Relaxed structures from a DFT study of Mg on Ga's site at the As core of the 90° Shockley partial in GaAs (F-43m)

They can include metastable forms and reference structures, such as a clean host or a free molecule. Learned potentials proposed many of the starting structures, and made any amorphous part.

The defect in the dipole's cell (As288Ga287Mg, charge -2, net moment 1 μB), relaxed in r2SCAN:
576
Lattice="19.6274 -19.6999 0.0151 21.968 19.6999 -0.0305 0 0 16.0337" pbc="T T T"
As 22.624 -13.538 0.006
As 10.979 -10.244 0.012
As 17.968 -10.248 0.006
As 24.879 -10.235 0.003
Ga 20.287 -9.434 0.006
As 20.316 -6.978 0.01
As 27.201 -6.988 0.007
Ga 22.632 -6.155 0.008
Ga 29.505 -6.183 0.022
Ga 8.593 -6.113 0.013
Ga 15.699 -6.137 0.001
As 8.5 -3.656 0.014
As 15.824 -3.682 -0.003
As 22.74 -3.701 0.012
As 29.555 -3.744 0.022
Ga 3.808 -2.864 0.009
Ga 18.184 -2.869 0.006
Ga 25.056 -2.866 0.006
As 18.52 -0.426 0.006
Ga 1.107 0.416 0.015
Ga 20.842 0.417 -0.005
As 28.187 2.812 0.005
As 35.448 2.841 -0.007
As 21.147 2.866 0.005
As 14.36 3.001 -0.006
Ga 16.645 3.748 0.005
Ga 23.487 3.694 0.007
As 30.599 6.106 0.006
As 16.714 6.183 0.009
As 23.59 6.154 0.003
Ga 19.009 6.988 0.002
Ga 25.924 6.967 0.008
Ga 32.935 6.964 -0.013
As 12.133 9.416 -0.01
As 19.026 9.434 0.002
As 25.951 9.432 -0.002
Ga 14.428 10.217 0.029
Ga 21.324 10.262 -0.006
Ga 28.275 10.261 0.005
As 21.281 12.718 -0.014
As 28.245 12.727 -0.011
Ga 16.682 13.47 -0.013
Ga 23.583 13.542 -0.017
As 23.474 15.998 -0.028
Ga 18.841 16.801 -0.025
As 3.449 -0.413 0.074
Ga 7.907 0.401 0.056
Ga 30.609 3.611 0.081
As 14.397 12.653 0.07
Ga 31.866 -2.978 0.175
Ga 13.883 0.62 0.273
As 32.372 -0.603 0.611
Ga 11.64 0.613 1.305
As 34.678 -0.613 1.684
Ga 12.175 -6.046 1.941
As 12.236 -3.564 1.852
As 10.969 2.934 1.897
Ga 8.705 7.017 1.947
As 16.98 -16.815 2
Ga 19.281 -15.986 2.009
As 19.169 -13.533 2.008
As 26.047 -13.504 1.989
Ga 14.486 -12.712 2.008
Ga 21.473 -12.717 2.008
As 21.434 -10.264 2.008
As 28.307 -10.254 1.992
As 14.476 -10.237 2.005
Ga 30.617 -9.496 2.006
Ga 9.816 -9.386 2.023
Ga 16.806 -9.421 2.013
Ga 23.735 -9.438 2.01
As 30.601 -7.074 2.013
As 16.838 -6.956 2.021
As 23.756 -6.992 2.011
As 9.826 -6.892 2.012
Ga 26.059 -6.186 2.007
Ga 19.174 -6.15 2.017
As 5.024 -3.668 2.021
As 19.292 -3.693 2.026
As 26.131 -3.745 2.006
Ga 35.076 -3.018 1.991
Ga 21.628 -2.862 2.016
Ga 28.422 -2.937 2.01
Ga 14.679 -2.807 1.982
As 28.731 -0.54 1.956
As 21.913 -0.413 2.019
Ga 17.494 0.408 2.039
Ga 24.255 0.42 1.983
Ga 39.28 0.431 1.967
As 4.238 2.873 1.995
As 17.719 2.865 2.01
As 24.639 2.865 2.008
Ga 34.163 3.649 1.988
Ga 20.026 3.692 2.013
Ga 27.03 3.655 2.009
Ga 6.492 3.756 1.959
Ga 13.213 3.822 1.972
As 20.134 6.149 2.007
As 27.093 6.132 2.01
As 34.132 6.132 1.982
As 13.272 6.24 2.004
Ga 29.444 6.937 2.027
Ga 15.578 6.984 2.012
Ga 22.444 6.98 2.007
As 15.584 9.417 2.023
As 22.476 9.441 2
As 29.464 9.431 2.007
Ga 17.873 10.241 2.006
Ga 24.791 10.267 2
As 17.832 12.687 2
As 24.762 12.73 1.991
Ga 20.115 13.524 1.991
Ga 27.079 13.571 1.996
As 20.005 15.977 1.975
Ga 22.283 16.816 1.974
As 21.966 19.273 1.981
Ga 32.877 -6.262 2.112
Ga 7.343 -2.788 2.061
As 15.203 -0.398 2.064
Ga 4.649 0.425 2.061
As 31.808 2.861 2.085
As 32.816 -3.832 2.234
As 7.032 -0.335 2.201
Mg 31.027 0.449 2.511
As 11.751 -0.359 3.634
Ga 35.66 0.412 3.813
Ga 11.188 -2.747 3.913
As 38.065 -0.425 3.896
Ga 27.639 0.35 3.9
Ga 9.858 3.806 3.926
As 9.847 6.236 3.944
As 20.44 -16.824 4.011
Ga 22.73 -15.994 4.017
As 15.677 -13.54 4.007
As 22.618 -13.545 4.013
Ga 17.997 -12.719 4.012
Ga 24.909 -12.721 4.009
As 10.982 -10.25 4.023
As 17.97 -10.258 4.012
As 24.863 -10.277 4.011
Ga 27.159 -9.476 4.003
Ga 13.304 -9.38 4.003
Ga 20.288 -9.441 4.013
As 20.322 -6.985 4.016
As 27.152 -7.048 4.013
As 13.32 -6.891 3.983
Ga 29.462 -6.324 4.019
Ga 22.635 -6.156 4.015
Ga 15.676 -6.106 4.024
Ga 8.671 -5.998 4.024
As 29.427 -3.919 4.008
As 36.229 -3.764 4.007
As 22.747 -3.703 4.016
As 15.769 -3.641 4.036
As 8.697 -3.49 4.028
Ga 3.784 -2.876 4.013
Ga 18.152 -2.851 4.029
Ga 25.064 -2.878 4.009
As 3.447 -0.421 4.014
As 25.316 -0.427 4.004
Ga 1.13 0.421 3.99
As 28.185 2.796 4.021
As 14.286 2.87 3.961
As 21.155 2.868 4.017
As 35.413 2.866 3.967
As 7.574 3.001 3.989
Ga 16.584 3.679 4.007
Ga 23.495 3.697 4.009
Ga 37.745 3.696 3.967
As 16.685 6.133 4.013
As 23.601 6.162 4.009
Ga 12.139 7.021 4.006
Ga 18.986 6.957 4.009
Ga 25.936 6.983 4.007
Ga 32.944 6.956 3.998
As 12.129 9.445 4.012
As 19.015 9.409 4.005
As 25.973 9.456 4.002
Ga 14.439 10.199 4.031
Ga 21.312 10.247 4.004
Ga 28.303 10.301 4.003
As 21.274 12.703 3.994
As 28.306 12.788 3.994
Ga 16.683 13.488 4.008
Ga 23.574 13.53 3.992
As 23.458 15.985 3.979
Ga 18.842 16.824 3.965
As 18.496 -0.407 4.095
Ga 14.049 0.397 4.051
Ga 20.839 0.418 4.053
Ga 30.625 3.621 4.077
As 30.6 6.112 4.067
As 14.419 12.625 4.061
Ga 31.627 -3.02 4.274
Ga 8.071 0.612 4.288
As 31.072 -0.658 4.886
Ga 10.308 0.603 5.329
As 28.783 -0.643 5.826
As 34.772 -0.478 5.881
Ga 39.244 0.417 5.907
As 10.941 2.926 5.907
As 16.96 -16.824 6.004
Ga 19.269 -15.998 6.013
As 19.161 -13.542 6.018
As 26.045 -13.502 6.027
Ga 14.505 -12.703 6.011
Ga 21.468 -12.724 6.02
As 21.429 -10.269 6.02
As 28.309 -10.259 6.007
As 14.483 -10.233 6.003
Ga 30.611 -9.479 6.035
Ga 9.816 -9.388 6.026
Ga 16.813 -9.423 6.015
Ga 23.73 -9.445 6.014
As 30.603 -7.055 6.043
As 16.85 -6.964 6.013
As 23.748 -6.999 6.021
As 9.825 -6.896 6.027
Ga 19.184 -6.152 6.019
Ga 26.054 -6.207 6.021
Ga 12.171 -6.048 6.008
As 26.104 -3.768 6.028
As 4.999 -3.699 6.01
As 19.31 -3.698 6.019
As 12.223 -3.561 6.007
Ga 28.403 -3.047 6.01
Ga 21.648 -2.866 6.025
Ga 35.072 -2.941 5.993
Ga 7.304 -2.809 6.011
As 21.972 -0.419 6.038
Ga 24.296 0.429 6.026
As 4.234 2.878 6.01
As 17.696 2.863 6.02
As 24.635 2.875 6.017
Ga 13.233 3.716 5.974
Ga 20.017 3.684 6.016
Ga 27.01 3.672 5.997
Ga 34.232 3.68 6.019
Ga 6.498 3.758 6.018
As 20.127 6.144 6.015
As 27.087 6.145 6.014
As 13.258 6.164 5.995
As 34.155 6.151 6
Ga 8.71 7.005 5.966
Ga 15.559 6.955 6.016
Ga 22.441 6.971 6.011
Ga 29.425 6.978 6.04
As 15.578 9.394 6.029
As 22.472 9.431 6.007
As 29.456 9.457 6.019
Ga 17.87 10.22 6.007
Ga 24.788 10.254 6.005
As 17.84 12.665 5.998
As 24.752 12.714 5.996
Ga 20.116 13.529 5.993
Ga 27.066 13.547 5.992
As 20.006 15.987 5.972
Ga 22.286 16.826 5.98
As 21.975 19.286 5.955
Ga 32.905 -6.304 6.085
Ga 14.633 -2.779 6.063
As 6.751 -0.399 6.092
Ga 4.472 0.416 6.051
Ga 17.31 0.419 6.088
As 31.916 2.81 6.129
As 32.872 -3.882 6.151
As 14.917 -0.329 6.206
Ga 32.537 0.406 6.458
As 10.197 -0.384 7.637
Ga 10.809 -2.772 7.913
As 38.228 -0.438 7.947
Ga 35.923 0.376 7.851
Ga 9.873 3.774 7.927
As 20.432 -16.825 8.02
Ga 22.722 -15.995 8.023
As 15.678 -13.534 8.02
As 22.625 -13.538 8.023
Ga 17.998 -12.712 8.024
Ga 24.907 -12.675 8.018
As 10.979 -10.251 8.033
As 17.968 -10.25 8.024
As 24.88 -10.233 8.021
Ga 13.311 -9.415 8.011
Ga 20.288 -9.434 8.025
Ga 27.185 -9.43 8.011
As 20.322 -6.976 8.029
As 27.204 -6.986 8.026
As 13.351 -6.941 7.99
Ga 22.641 -6.151 8.03
Ga 29.513 -6.195 8.045
Ga 8.592 -6.113 8.032
Ga 15.699 -6.138 8.02
As 36.234 -3.797 7.979
As 8.499 -3.656 8.032
As 15.826 -3.683 8.017
As 22.759 -3.693 8.035
As 29.565 -3.743 8.045
Ga 3.808 -2.864 8.025
Ga 18.187 -2.868 8.027
Ga 25.084 -2.865 8.036
As 18.527 -0.424 8.029
As 25.49 -0.423 7.974
Ga 1.109 0.416 8.026
Ga 20.852 0.417 8.023
Ga 27.891 0.39 7.961
As 28.192 2.84 7.996
As 35.446 2.819 8.003
As 7.63 2.881 7.998
As 21.15 2.867 8.023
As 14.359 3.001 8.012
Ga 23.49 3.697 8.022
Ga 37.751 3.704 7.993
Ga 16.643 3.75 8.023
As 30.601 6.105 8.034
As 9.841 6.207 7.965
As 16.713 6.185 8.024
As 23.589 6.156 8.02
Ga 12.139 6.984 7.997
Ga 19.008 6.99 8.019
Ga 25.924 6.962 8.021
Ga 32.938 6.955 8.006
As 12.133 9.413 8.01
As 19.025 9.436 8.017
As 25.951 9.429 8.014
Ga 14.437 10.189 8.037
Ga 21.323 10.263 8.01
Ga 28.273 10.262 8.024
As 21.281 12.718 8
As 28.244 12.728 8.008
Ga 16.689 13.462 7.996
Ga 23.583 13.542 8
As 23.473 15.998 7.986
Ga 18.851 16.797 7.98
As 3.45 -0.413 8.088
Ga 7.907 0.4 8.073
Ga 30.597 3.613 8.077
As 14.414 12.618 8.07
Ga 31.887 -3.028 8.203
Ga 13.879 0.621 8.292
As 32.469 -0.641 8.699
Ga 11.637 0.613 9.322
As 34.745 -0.63 9.743
As 12.235 -3.565 9.869
As 10.968 2.935 9.915
As 16.983 -16.817 10.017
Ga 19.285 -15.985 10.025
As 19.171 -13.532 10.025
As 26.047 -13.503 10.007
Ga 14.468 -12.746 10.026
Ga 21.476 -12.712 10.026
As 14.465 -10.261 10.022
As 21.442 -10.257 10.026
As 28.307 -10.254 10.012
Ga 30.615 -9.497 10.026
Ga 9.815 -9.39 10.042
Ga 16.799 -9.432 10.031
Ga 23.745 -9.425 10.028
As 30.603 -7.073 10.041
As 16.838 -6.964 10.038
As 23.775 -6.975 10.03
As 9.825 -6.895 10.03
Ga 19.175 -6.151 10.035
Ga 26.083 -6.159 10.03
Ga 12.174 -6.048 9.959
As 5.022 -3.667 10.038
As 19.302 -3.692 10.043
As 26.185 -3.706 10.036
Ga 35.121 -3.049 10.006
Ga 21.642 -2.858 10.036
Ga 14.678 -2.808 9.999
As 28.818 -0.459 10.027
As 21.971 -0.411 10.024
Ga 24.339 0.415 9.993
Ga 39.281 0.429 9.969
As 4.239 2.874 10.012
As 17.72 2.868 10.027
As 24.648 2.866 10.02
Ga 34.148 3.567 10.008
Ga 20.027 3.695 10.029
Ga 27.031 3.651 10.036
Ga 6.492 3.757 9.976
Ga 13.212 3.822 9.99
As 27.095 6.128 10.023
As 34.103 6.074 10.002
As 13.272 6.239 10.022
As 20.132 6.152 10.024
Ga 8.705 7.017 9.965
Ga 15.579 6.981 10.031
Ga 22.443 6.981 10.024
As 15.585 9.413 10.043
As 22.474 9.442 10.018
As 29.463 9.429 10.026
Ga 17.873 10.239 10.023
Ga 24.79 10.265 10.017
As 17.833 12.685 10.016
As 24.76 12.729 10.008
Ga 20.116 13.522 10.006
Ga 27.076 13.572 10.013
As 20.006 15.975 9.988
Ga 22.284 16.815 9.988
As 21.966 19.273 9.989
Ga 32.902 -6.327 10.11
Ga 28.501 -2.912 10.061
Ga 7.341 -2.788 10.078
As 15.201 -0.398 10.08
Ga 4.648 0.425 10.077
Ga 17.491 0.411 10.055
As 31.714 2.781 10.125
Ga 29.442 6.936 10.052
As 32.883 -3.913 10.206
As 7.031 -0.335 10.218
Ga 31.115 0.385 10.424
As 11.749 -0.359 11.65
Ga 11.186 -2.747 11.929
As 38.1 -0.429 11.912
Ga 35.717 0.408 11.868
Ga 9.857 3.806 11.943
As 20.442 -16.822 12.028
Ga 22.732 -15.992 12.034
As 15.676 -13.544 12.025
As 22.622 -13.541 12.03
Ga 17.997 -12.719 12.028
Ga 24.913 -12.714 12.026
As 10.98 -10.262 12.037
As 17.971 -10.259 12.029
As 24.871 -10.268 12.029
Ga 27.166 -9.46 12.021
Ga 13.301 -9.388 12.018
Ga 20.291 -9.438 12.03
As 20.329 -6.982 12.032
As 27.166 -7.028 12.035
As 13.319 -6.897 11.998
Ga 29.47 -6.28 12.043
Ga 15.675 -6.109 12.038
Ga 22.644 -6.148 12.033
Ga 8.67 -5.998 12.039
As 36.241 -3.773 12.039
As 22.767 -3.696 12.033
As 15.769 -3.642 12.05
As 8.695 -3.49 12.044
Ga 3.781 -2.876 12.031
Ga 18.152 -2.85 12.04
Ga 25.089 -2.867 12.042
As 3.444 -0.421 12.029
As 25.381 -0.421 12.024
Ga 1.127 0.421 12.004
Ga 20.855 0.417 12.049
As 14.286 2.871 11.977
As 21.16 2.868 12.029
As 35.415 2.852 11.995
As 7.574 3.001 12.006
Ga 16.583 3.682 12.025
Ga 23.501 3.694 12.029
Ga 37.746 3.695 11.983
As 16.684 6.136 12.034
As 9.848 6.236 11.961
As 23.602 6.159 12.023
Ga 32.938 6.939 12.018
Ga 12.139 7.021 12.023
Ga 18.985 6.959 12.027
Ga 25.937 6.976 12.026
As 12.131 9.445 12.031
As 19.013 9.412 12.024
As 25.972 9.452 12.017
Ga 21.311 10.248 12.022
Ga 28.301 10.303 12.02
As 21.271 12.704 12.013
As 28.304 12.789 12.01
Ga 16.688 13.48 12.028
Ga 23.572 13.53 12.009
As 23.454 15.985 11.997
Ga 18.851 16.816 11.986
As 29.489 -3.868 12.058
As 18.506 -0.407 12.098
Ga 14.047 0.397 12.066
Ga 27.725 0.358 12.064
As 28.163 2.813 12.063
Ga 30.582 3.59 12.145
As 30.6 6.088 12.08
Ga 14.443 10.193 12.055
As 14.425 12.615 12.088
Ga 31.743 -3.032 12.193
Ga 8.069 0.612 12.305
As 31.33 -0.669 12.604
Ga 10.307 0.603 13.345
As 34.857 -0.472 13.926
Ga 39.254 0.418 13.936
As 10.941 2.926 13.924
As 16.96 -16.823 14.022
Ga 19.269 -15.997 14.029
As 19.163 -13.539 14.034
As 26.046 -13.501 14.043
Ga 14.502 -12.706 14.03
Ga 21.47 -12.72 14.035
As 21.434 -10.264 14.036
As 28.311 -10.255 14.023
As 14.482 -10.235 14.018
Ga 30.612 -9.47 14.049
Ga 9.816 -9.388 14.039
Ga 16.812 -9.424 14.031
Ga 23.736 -9.434 14.031
As 16.849 -6.965 14.027
As 23.76 -6.986 14.039
As 9.825 -6.896 14.04
Ga 19.183 -6.153 14.033
Ga 26.066 -6.176 14.04
Ga 12.171 -6.048 14.021
As 4.997 -3.698 14.026
As 19.307 -3.699 14.03
As 12.223 -3.561 14.021
Ga 21.644 -2.867 14.033
Ga 28.443 -2.912 14.038
Ga 35.078 -2.937 14.025
Ga 7.303 -2.809 14.027
As 28.91 -0.533 13.981
As 21.963 -0.421 14.039
Ga 24.285 0.424 14.029
As 4.234 2.879 14.027
As 17.698 2.862 14.034
As 24.634 2.872 14.039
Ga 13.233 3.716 13.991
Ga 20.019 3.682 14.03
Ga 34.216 3.671 14.04
Ga 6.498 3.76 14.035
As 20.128 6.143 14.031
As 27.085 6.148 14.037
As 34.152 6.144 14.018
As 13.258 6.164 14.012
Ga 8.71 7.009 13.982
Ga 15.557 6.96 14.039
Ga 22.443 6.969 14.028
As 22.472 9.43 14.024
As 29.456 9.455 14.029
Ga 17.87 10.221 14.029
Ga 24.788 10.252 14.021
As 17.837 12.666 14.024
As 24.751 12.713 14.012
Ga 20.114 13.529 14.015
Ga 27.065 13.547 14.009
As 20.003 15.987 14
Ga 22.284 16.825 14.001
As 21.981 19.286 13.975
As 30.604 -7.046 14.058
Ga 32.903 -6.282 14.101
As 26.151 -3.735 14.051
Ga 14.633 -2.779 14.076
As 6.749 -0.399 14.109
Ga 4.469 0.416 14.068
Ga 17.314 0.418 14.095
As 31.908 2.781 14.144
Ga 27.009 3.675 14.055
Ga 29.425 6.976 14.053
As 15.575 9.401 14.059
As 32.87 -3.862 14.164
As 14.92 -0.33 14.218
Ga 32.596 0.372 14.374
As 10.197 -0.384 15.654
Ga 10.811 -2.772 15.929
Ga 35.948 0.401 15.901
Ga 9.874 3.775 15.944
As 20.43 -16.825 16.037
Ga 22.72 -15.995 16.04
As 15.684 -13.524 16.037
Ga 18.001 -12.708 16.039
Ga 24.906 -12.676 16.034
Ga 13.312 -9.41 16.026
Ga 27.183 -9.429 16.026
As 13.351 -6.937 16.004
As 36.221 -3.792 16.017
As 25.374 -0.424 16.019
As 38.242 -0.433 15.98
Ga 27.753 0.35 15.977
As 7.63 2.882 16.015
Ga 37.75 3.714 16.008
As 9.842 6.209 15.981
Ga 12.14 6.987 16.013
